Relaxed crystal structures

Ge2Te3 (R-3m), relaxed in r2SCAN+D4:
{"group": "R-3m", "cell": {"a": 3.972, "c": 30.488}, "sites": [["Te", "3a", 0, 0, 0], ["Ge", "6c", 0, 0, 0.3949], ["Te", "6c", 0, 0, 0.2201]]}
